Relaxed structures from a DFT study of these cases:
- interstitial O in Ni3Si (Pm-3m)
- a neutral Ni vacancy in Ni3Si (Pm-3m)
- O trapped at a vacancy of Ni in Ni3Si (Pm-3m)
- a neutral Si vacancy in Ni3Si (Pm-3m)
- O trapped at a vacancy of Si in Ni3Si (Pm-3m)
- O migration by the interstitial mechanism in Ni3Si (Pm-3m)

They can include metastable forms, forms that only their symmetry keeps from distorting, and reference structures, such as a clean host or a free molecule. Many lattices were held, and may come from another functional. Learned potentials proposed many of the starting structures, and made any amorphous part.

A supercell (81 Ni, 1 O and 27 Si atoms), relaxed in r2SCAN:
109
Lattice="10.3966 0 0 0 10.3966 0 0 0 10.3966" pbc="T T T"
Si 3.46 3.461 0.005
Ni 10.271 1.905 1.566
Ni 1.903 10.27 1.557
Ni 8.644 0.007 1.713
Ni 3.493 1.741 1.724
Ni 6.909 1.723 1.743
Ni 1.741 3.495 1.723
Ni 5.206 3.474 1.734
Ni 8.585 3.505 1.722
Ni 3.473 5.207 1.734
Ni 6.921 5.218 1.728
Ni 10.385 5.186 1.734
Ni 1.723 6.909 1.743
Ni 5.217 6.922 1.728
Ni 8.661 6.926 1.72
Ni 0.006 8.643 1.711
Ni 3.505 8.586 1.722
Ni 6.926 8.662 1.72
Ni 5.187 10.386 1.734
O 0.791 0.787 2.676
Si 6.929 0.005 3.462
Ni 5.186 1.731 3.478
Ni 8.643 1.757 3.46
Si 3.518 3.518 3.474
Si 6.924 3.471 3.47
Si 10.367 3.509 3.495
Ni 1.731 5.186 3.478
Ni 5.207 5.208 3.469
Ni 8.657 5.213 3.468
Si 0.005 6.929 3.461
Si 3.47 6.924 3.47
Si 6.927 6.928 3.466
Ni 1.758 8.643 3.459
Ni 8.634 8.634 3.462
Ni 5.213 8.657 3.468
Si 3.508 10.368 3.494
Ni 1.903 1.907 3.589
Si 10.23 10.233 3.63
Ni 1.757 0.007 5.216
Ni 5.213 -0.001 5.205
Ni 8.634 0.005 5.226
Ni 6.926 1.746 5.202
Ni 0.007 1.756 5.217
Ni 5.206 3.474 5.205
Ni 8.66 3.478 5.203
Ni 3.474 5.207 5.205
Ni 6.931 5.203 5.202
Ni 10.395 5.214 5.206
Ni 1.745 6.927 5.202
Ni 5.203 6.931 5.202
Ni 8.659 6.927 5.204
Ni 0.005 8.635 5.225
Ni 3.478 8.66 5.203
Ni 6.926 8.659 5.203
Ni 3.504 1.743 5.277
Ni 1.742 3.505 5.278
Si 0.005 0.005 6.932
Si 6.928 0 6.934
Ni 5.217 1.738 6.941
Ni 8.663 1.746 6.934
Si 3.476 3.476 6.949
Si 6.931 3.472 6.932
Si 10.392 3.47 6.939
Ni 1.737 5.217 6.941
Ni 5.201 5.201 6.934
Ni 8.661 5.203 6.931
Si 0 6.928 6.934
Si 3.472 6.931 6.932
Si 6.931 6.931 6.933
Ni 1.745 8.664 6.934
Ni 5.203 8.662 6.931
Ni 8.658 8.659 6.933
Si 3.47 10.393 6.938
Ni 1.722 1.722 6.954
Ni 6.921 1.737 8.642
Ni 1.737 6.921 8.641
Ni 10.395 8.658 8.647
Ni 8.657 10.395 8.646
Ni 3.473 1.731 8.657
Ni 10.385 1.731 8.678
Ni 1.73 3.474 8.656
Ni 5.196 3.469 8.668
Ni 8.658 3.474 8.655
Ni 3.469 5.196 8.668
Ni 6.928 5.201 8.663
Ni 10.394 5.207 8.655
Ni 5.201 6.929 8.663
Ni 8.661 6.932 8.661
Ni 3.474 8.658 8.655
Ni 6.931 8.662 8.661
Ni 1.731 10.385 8.679
Ni 5.207 10.394 8.655
Si 10.389 3.517 10.345
Si 3.518 10.389 10.345
Ni 1.74 1.742 10.37
Ni 5.207 1.73 10.39
Ni 8.585 1.74 10.357
Si 6.915 3.475 10.387
Ni 1.73 5.208 10.389
Ni 5.195 5.196 10.394
Ni 8.659 5.207 10.389
Si 3.475 6.915 10.386
Si 6.931 6.931 10.391
Si 10.392 6.925 10.392
Ni 1.741 8.583 10.355
Ni 5.207 8.659 10.389
Ni 8.66 8.662 10.386
Si 6.925 10.393 10.392
Si 10.366 10.368 10.355

A supercell (80 Ni, 1 O and 27 Si atoms), relaxed in r2SCAN:
108
Lattice="10.3966 0 0 0 10.3966 0 0 0 10.3966" pbc="T T T"
Si 6.933 0.002 0.003
Ni 8.649 1.728 0
Ni 5.23 1.758 0.005
Si 3.518 3.543 0.02
Si 6.943 3.467 0.005
Si 10.391 3.469 0.001
Ni 1.734 5.215 0
Ni 5.211 5.217 0.004
Ni 8.667 5.195 0.004
Si 3.463 6.928 0.003
Si 6.943 6.917 0.004
Si 10.393 6.918 0.005
Ni 1.711 8.629 0.004
Ni 5.25 8.612 0.003
Ni 8.64 8.648 0.005
Si 3.612 10.248 0.031
Si 10.318 10.341 0.02
Ni 1.688 0 1.741
Ni 5.197 0.002 1.729
Ni 0.006 1.726 1.66
Ni 3.465 1.783 1.742
Ni 1.734 3.459 1.66
Ni 5.216 3.477 1.743
Ni 8.67 3.462 1.735
Ni 0.002 5.193 1.735
Ni 3.468 5.203 1.747
Ni 6.937 5.197 1.742
Ni 8.665 6.924 1.744
Ni 10.387 8.646 1.74
Ni 3.465 8.663 1.73
Ni 8.657 10.392 1.746
Ni 6.936 1.732 1.752
Ni 1.732 6.924 1.753
Ni 5.2 6.925 1.756
Ni 6.934 8.661 1.758
Si 3.448 0.017 3.446
Ni 1.711 1.755 3.441
Si 0.01 3.454 3.45
Si 0.007 0.01 3.463
Si 6.928 0.001 3.475
Ni 5.201 1.73 3.469
Ni 8.673 1.733 3.467
Si 3.454 3.458 3.465
Si 6.936 3.463 3.475
Ni 1.73 5.189 3.467
Ni 5.197 5.193 3.476
Ni 8.671 5.191 3.471
Si 0.001 6.926 3.475
Si 3.464 6.933 3.475
Si 6.932 6.93 3.473
Ni 1.734 8.661 3.468
Ni 5.189 8.673 3.474
Ni 8.67 8.666 3.476
Ni 1.732 0.011 5.192
Ni 5.189 0.005 5.201
Ni 8.663 0.003 5.199
Ni 0 1.732 5.202
Ni 3.453 1.731 5.194
Ni 6.926 1.732 5.207
Ni 1.73 3.465 5.203
Ni 5.193 3.461 5.2
Ni 8.668 3.461 5.2
Ni 0.003 5.194 5.2
Ni 3.461 5.199 5.199
Ni 6.932 5.197 5.199
Ni 1.731 6.935 5.207
Ni 5.196 6.934 5.198
Ni 8.665 6.929 5.199
Ni 0.003 8.67 5.199
Ni 3.459 8.672 5.201
Ni 6.928 8.666 5.198
Si 3.46 0.004 6.948
Si 10.391 0.006 6.927
Ni 1.723 1.74 6.949
Ni 5.179 1.733 6.936
Ni 8.662 1.73 6.933
Si 0.009 3.455 6.944
Si 3.457 3.469 6.927
Si 6.935 3.465 6.925
Ni 1.732 5.199 6.932
Ni 5.198 5.196 6.924
Ni 8.669 5.193 6.927
Si -0.001 6.926 6.925
Si 3.466 6.935 6.927
Si 6.932 6.93 6.927
Ni 1.729 8.683 6.936
Ni 5.194 8.668 6.928
Ni 8.667 8.664 6.925
Si 6.927 10.395 6.928
Ni 1.739 6.927 8.649
Ni 5.202 6.923 8.647
Ni 6.937 8.661 8.645
Ni 6.933 1.724 8.651
Ni 10.379 1.746 8.707
Ni 3.489 1.827 8.671
Ni 1.719 3.484 8.708
Ni 5.231 3.484 8.662
Ni 8.661 3.467 8.665
Ni 3.472 5.196 8.661
Ni 6.937 5.201 8.66
Ni 10.394 5.2 8.665
Ni 8.658 6.922 8.66
Ni 10.377 8.626 8.666
Ni 3.467 8.663 8.674
Ni 1.635 10.37 8.67
Ni 5.197 10.395 8.676
Ni 8.667 10.389 8.662
O 2.447 1.016 10.081

A supercell (80 Ni, 1 O and 27 Si atoms), relaxed in r2SCAN:
108
Lattice="10.3966 0 0 0 10.3966 0 0 0 10.3966" pbc="T T T"
Si 6.93 0.004 0
Ni 5.17 1.732 -0.001
Si 6.93 3.46 0
Ni 1.732 5.169 0
Si 0.005 6.93 0
Si 3.46 6.93 0
O 1.733 1.733 0.925
Ni 1.731 0.014 1.738
Ni 5.194 0.002 1.729
Ni 8.669 0.002 1.729
Ni 0.014 1.732 1.739
Ni 3.451 1.73 1.742
Ni 6.931 1.732 1.723
Ni 1.732 3.451 1.744
Ni 5.193 3.463 1.731
Ni 8.669 3.463 1.731
Ni 0.002 5.193 1.729
Ni 3.463 5.193 1.731
Ni 6.93 5.196 1.737
Ni 1.732 6.931 1.722
Ni 5.196 6.931 1.737
Ni 8.668 6.93 1.738
Ni 0.002 8.669 1.729
Ni 3.463 8.67 1.73
Ni 6.931 8.667 1.738
Si 6.932 0 3.465
Ni 1.73 1.729 3.545
Ni 5.182 1.731 3.457
Ni 8.682 1.732 3.457
Si 3.481 3.481 3.498
Si 6.931 3.465 3.465
Si 10.381 3.48 3.498
Ni 1.731 5.183 3.457
Ni 5.196 5.196 3.468
Ni 8.667 5.196 3.468
Si 0 6.931 3.465
Si 3.465 6.931 3.465
Si 6.931 6.931 3.465
Ni 1.732 8.681 3.457
Ni 5.196 8.667 3.468
Ni 8.667 8.667 3.468
Si 3.481 10.38 3.498
Si 10.381 10.381 3.497
Ni 5.2 0.001 5.204
Ni 8.663 0.001 5.203
Ni 3.47 1.731 5.222
Ni 6.93 1.732 5.173
Ni 10.392 1.731 5.223
Ni 1.732 3.469 5.221
Ni 5.199 3.463 5.202
Ni 8.663 3.463 5.202
Ni 0.002 5.199 5.204
Ni 3.463 5.199 5.203
Ni 6.931 5.199 5.193
Ni 1.732 6.93 5.174
Ni 5.199 6.93 5.193
Ni 8.664 6.93 5.194
Ni 0.002 8.662 5.203
Ni 3.463 8.662 5.203
Ni 6.931 8.664 5.194
Ni 1.732 10.391 5.224
Si 0.005 0.005 6.949
Si 3.458 0.005 6.949
Si 6.93 0 6.918
Ni 5.208 1.732 6.934
Ni 8.65 1.731 6.934
Si 0.006 3.458 6.949
Si 3.458 3.458 6.948
Si 6.93 3.464 6.918
Ni 1.732 5.207 6.934
Ni 5.2 5.2 6.922
Ni 8.662 5.2 6.923
Si 0.001 6.93 6.919
Si 3.464 6.93 6.918
Si 6.931 6.931 6.925
Ni 1.731 8.65 6.935
Ni 5.2 8.662 6.923
Ni 8.662 8.662 6.923
Ni 1.731 1.732 6.97
Ni 5.211 3.47 8.646
Ni 8.648 3.47 8.646
Ni 3.47 5.21 8.646
Ni 10.391 5.21 8.647
Ni 3.47 8.648 8.646
Ni 10.391 8.648 8.648
Ni 5.211 10.391 8.647
Ni 8.648 10.391 8.648
Ni 1.731 0.012 8.714
Ni 0.011 1.731 8.714
Ni 3.449 1.73 8.715
Ni 6.929 1.732 8.68
Ni 1.731 3.449 8.716
Ni 6.929 5.201 8.656
Ni 1.732 6.929 8.68
Ni 5.2 6.929 8.656
Ni 8.661 6.929 8.656
Ni 6.929 8.66 8.655
Si 3.542 3.541 10.331
Si 10.319 3.541 10.331
Si 3.541 10.319 10.331
Si 10.319 10.319 10.331
Ni 8.689 1.732 10.395
Ni 5.213 5.212 10.394
Ni 8.647 5.212 10.394
Si 6.931 6.931 10.395
Ni 5.212 8.647 10.394
Ni 8.647 8.647 10.394
Ni 1.732 8.689 10.395

A supercell (81 Ni, 1 O and 26 Si atoms), relaxed in r2SCAN:
108
Lattice="10.3966 0 0 0 10.3966 0 0 0 10.3966" pbc="T T T"
Ni 5.198 1.727 0.004
Si 3.474 3.473 0.003
Si 6.922 3.473 0.003
Ni 1.728 5.197 0.004
Ni 5.198 5.197 0.008
Ni 8.668 5.197 0.004
Si 3.474 6.921 0.003
Si 6.922 6.921 0.003
Ni 5.198 8.668 0.004
O 0 0 0.888
Ni 5.199 -0.001 1.727
Ni 8.661 -0.001 1.701
Ni 0 1.735 1.703
Ni 3.464 1.725 1.748
Ni 6.932 1.726 1.748
Ni 1.727 3.464 1.748
Ni 5.198 3.461 1.736
Ni 8.67 3.464 1.748
Ni 0 5.198 1.727
Ni 3.462 5.198 1.736
Ni 6.934 5.197 1.736
Ni 1.727 6.931 1.748
Ni 5.198 6.934 1.736
Ni 8.67 6.931 1.748
Ni 0 8.659 1.7
Ni 3.464 8.669 1.748
Ni 6.932 8.669 1.748
Ni 1.735 10.395 1.701
Si 3.472 -0.001 3.468
Si 6.925 -0.001 3.468
Ni 1.705 1.703 3.478
Ni 5.198 1.73 3.468
Ni 8.692 1.704 3.478
Si 0 3.471 3.468
Si 3.461 3.46 3.468
Si 6.936 3.46 3.468
Ni 1.731 5.198 3.468
Ni 5.198 5.197 3.462
Ni 8.665 5.197 3.468
Si 0 6.924 3.468
Si 3.46 6.935 3.467
Si 6.936 6.935 3.468
Ni 1.704 8.691 3.478
Ni 5.198 8.664 3.468
Ni 8.693 8.691 3.478
Si 0 -0.001 3.635
Ni 1.742 -0.001 5.248
Ni 8.654 -0.001 5.248
Ni 0 1.741 5.248
Ni 3.465 1.731 5.192
Ni 6.932 1.731 5.192
Ni 1.732 3.464 5.192
Ni 5.198 3.466 5.194
Ni 8.664 3.463 5.192
Ni 0 5.197 5.195
Ni 3.467 5.198 5.194
Ni 6.93 5.198 5.194
Ni 1.732 6.931 5.192
Ni 5.198 6.929 5.194
Ni 8.665 6.931 5.192
Ni 0 8.653 5.248
Ni 3.464 8.663 5.192
Ni 6.932 8.663 5.192
Ni 5.198 10.395 5.195
Ni 5.198 1.734 6.922
Ni 8.645 1.75 6.938
Ni 1.751 1.75 6.938
Si 0 3.475 6.938
Si 3.472 3.471 6.928
Si 6.924 3.471 6.928
Ni 1.735 5.197 6.922
Ni 5.198 5.198 6.928
Ni 8.662 5.197 6.922
Si 0 6.919 6.938
Si 3.472 6.923 6.928
Si 6.924 6.923 6.928
Ni 1.751 8.644 6.938
Ni 8.645 8.644 6.938
Ni 5.198 8.661 6.922
Si 3.476 10.395 6.938
Si 6.92 10.395 6.938
Si 0 10.395 7.011
Ni 1.763 -0.001 8.639
Ni 0 1.762 8.639
Ni 0 8.632 8.64
Ni 8.633 10.395 8.64
Ni 5.198 -0.001 8.667
Ni 3.479 1.739 8.653
Ni 6.917 1.739 8.653
Ni 1.74 3.479 8.653
Ni 5.198 3.47 8.667
Ni 8.657 3.478 8.653
Ni 0 5.197 8.667
Ni 3.47 5.198 8.667
Ni 6.926 5.197 8.667
Ni 1.74 6.916 8.653
Ni 5.198 6.925 8.667
Ni 8.657 6.916 8.653
Ni 3.48 8.656 8.653
Ni 6.917 8.656 8.653
Si 3.439 -0.001 10.382
Si 6.957 -0.001 10.382
Ni 1.79 1.79 10.37
Ni 8.607 1.79 10.37
Si 0 3.438 10.382
Si 0 6.956 10.382
Ni 1.791 8.605 10.37
Ni 8.606 8.605 10.37

A supercell (81 Ni, 1 O and 26 Si atoms), relaxed in r2SCAN:
108
Lattice="10.3966 0 0 0 10.3966 0 0 0 10.3966" pbc="T T T"
Si 3.501 0.02 0.022
Ni 5.213 1.732 0.001
Ni 1.779 1.779 0.012
Ni 8.638 1.756 0
Si 0.001 3.407 -0.001
Si 3.473 3.467 -0.001
Si 6.928 3.466 0
Ni 8.662 5.181 0.001
Si 3.474 6.92 0.003
Si 6.928 6.922 -0.001
Si 10.374 6.892 0.022
Ni 8.618 8.616 0.012
Ni 1.74 8.653 0.066
Ni 3.48 1.74 1.742
Ni 6.93 1.737 1.739
Ni 1.739 3.468 1.745
Ni 5.2 3.468 1.732
Ni 8.657 3.465 1.74
Ni -0.001 5.181 1.734
Ni 3.468 5.195 1.731
Ni 6.927 5.195 1.732
Ni 1.737 6.91 1.731
Ni 5.2 6.926 1.731
Ni 8.657 6.915 1.74
Ni 3.484 8.656 1.73
Ni 6.927 8.655 1.744
Ni 5.213 10.395 1.734
Ni 1.778 0.01 1.778
Ni 0 1.756 1.758
Ni 10.385 8.618 1.778
Ni 8.638 10.395 1.758
Si 0.001 10.394 3.408
Ni 1.739 1.742 3.47
Ni 5.2 1.73 3.47
Ni 8.657 1.737 3.466
Si -0.001 3.466 3.468
Si 3.471 3.468 3.47
Si 6.928 3.467 3.468
Ni 1.736 5.199 3.47
Ni 5.197 5.198 3.468
Ni 8.664 5.195 3.469
Si 0.001 6.923 3.469
Si 3.469 6.926 3.469
Si 6.927 6.924 3.469
Ni 1.751 8.644 3.463
Ni 5.196 8.659 3.47
Ni 8.652 8.655 3.469
Si 3.473 10.394 3.469
Si 6.928 10.395 3.468
Ni 3.469 1.729 5.196
Ni 6.926 1.73 5.196
Ni 10.395 1.732 5.183
Ni 1.736 3.468 5.199
Ni 5.197 3.467 5.2
Ni 8.664 3.468 5.196
Ni 0.002 5.196 5.198
Ni 3.464 5.201 5.203
Ni 6.928 5.198 5.199
Ni 1.729 6.932 5.206
Ni 5.193 6.93 5.203
Ni 8.665 6.926 5.196
Ni 0.001 8.667 5.182
Ni 3.463 8.666 5.206
Ni 6.926 8.659 5.199
Ni 1.728 10.393 5.182
Ni 5.198 10.392 5.199
Ni 8.662 10.395 5.183
Si 3.473 0.002 6.923
Si 10.374 0.021 6.894
Ni 1.738 1.728 6.912
Ni 5.2 1.729 6.928
Ni 8.654 1.74 6.916
Si 0.001 3.467 6.923
Si 3.469 3.467 6.927
Si 6.926 3.468 6.926
Ni 1.729 5.204 6.933
Ni 5.194 5.201 6.932
Ni 8.665 5.195 6.928
Si 3.455 6.94 6.941
Si 6.927 6.926 6.928
Si 10.393 6.919 6.921
Ni 1.716 8.679 6.938
Ni 5.19 8.666 6.933
Ni 8.665 8.656 6.912
Si 6.928 10.393 6.924
Ni 8.619 0.01 8.618
Ni 10.384 1.778 8.617
Ni 1.751 3.461 8.645
Ni 6.934 8.644 8.646
Ni 1.738 0.067 8.658
Ni 3.484 1.728 8.658
Ni 6.927 1.742 8.657
Ni 5.196 3.467 8.66
Ni 8.651 3.468 8.657
Ni 0.001 5.18 8.668
Ni 3.463 5.204 8.667
Ni 6.926 5.198 8.661
Ni 1.717 6.934 8.679
Ni 5.19 6.932 8.667
Ni 8.664 6.909 8.659
Ni 10.329 8.65 8.654
Ni 3.458 8.679 8.68
Ni 5.214 10.393 8.669
O 0.478 9.908 9.91
Ni 1.728 5.18 10.395
Ni 5.198 5.196 10.394
Ni 5.214 8.667 10.395
Si 6.987 10.394 10.395
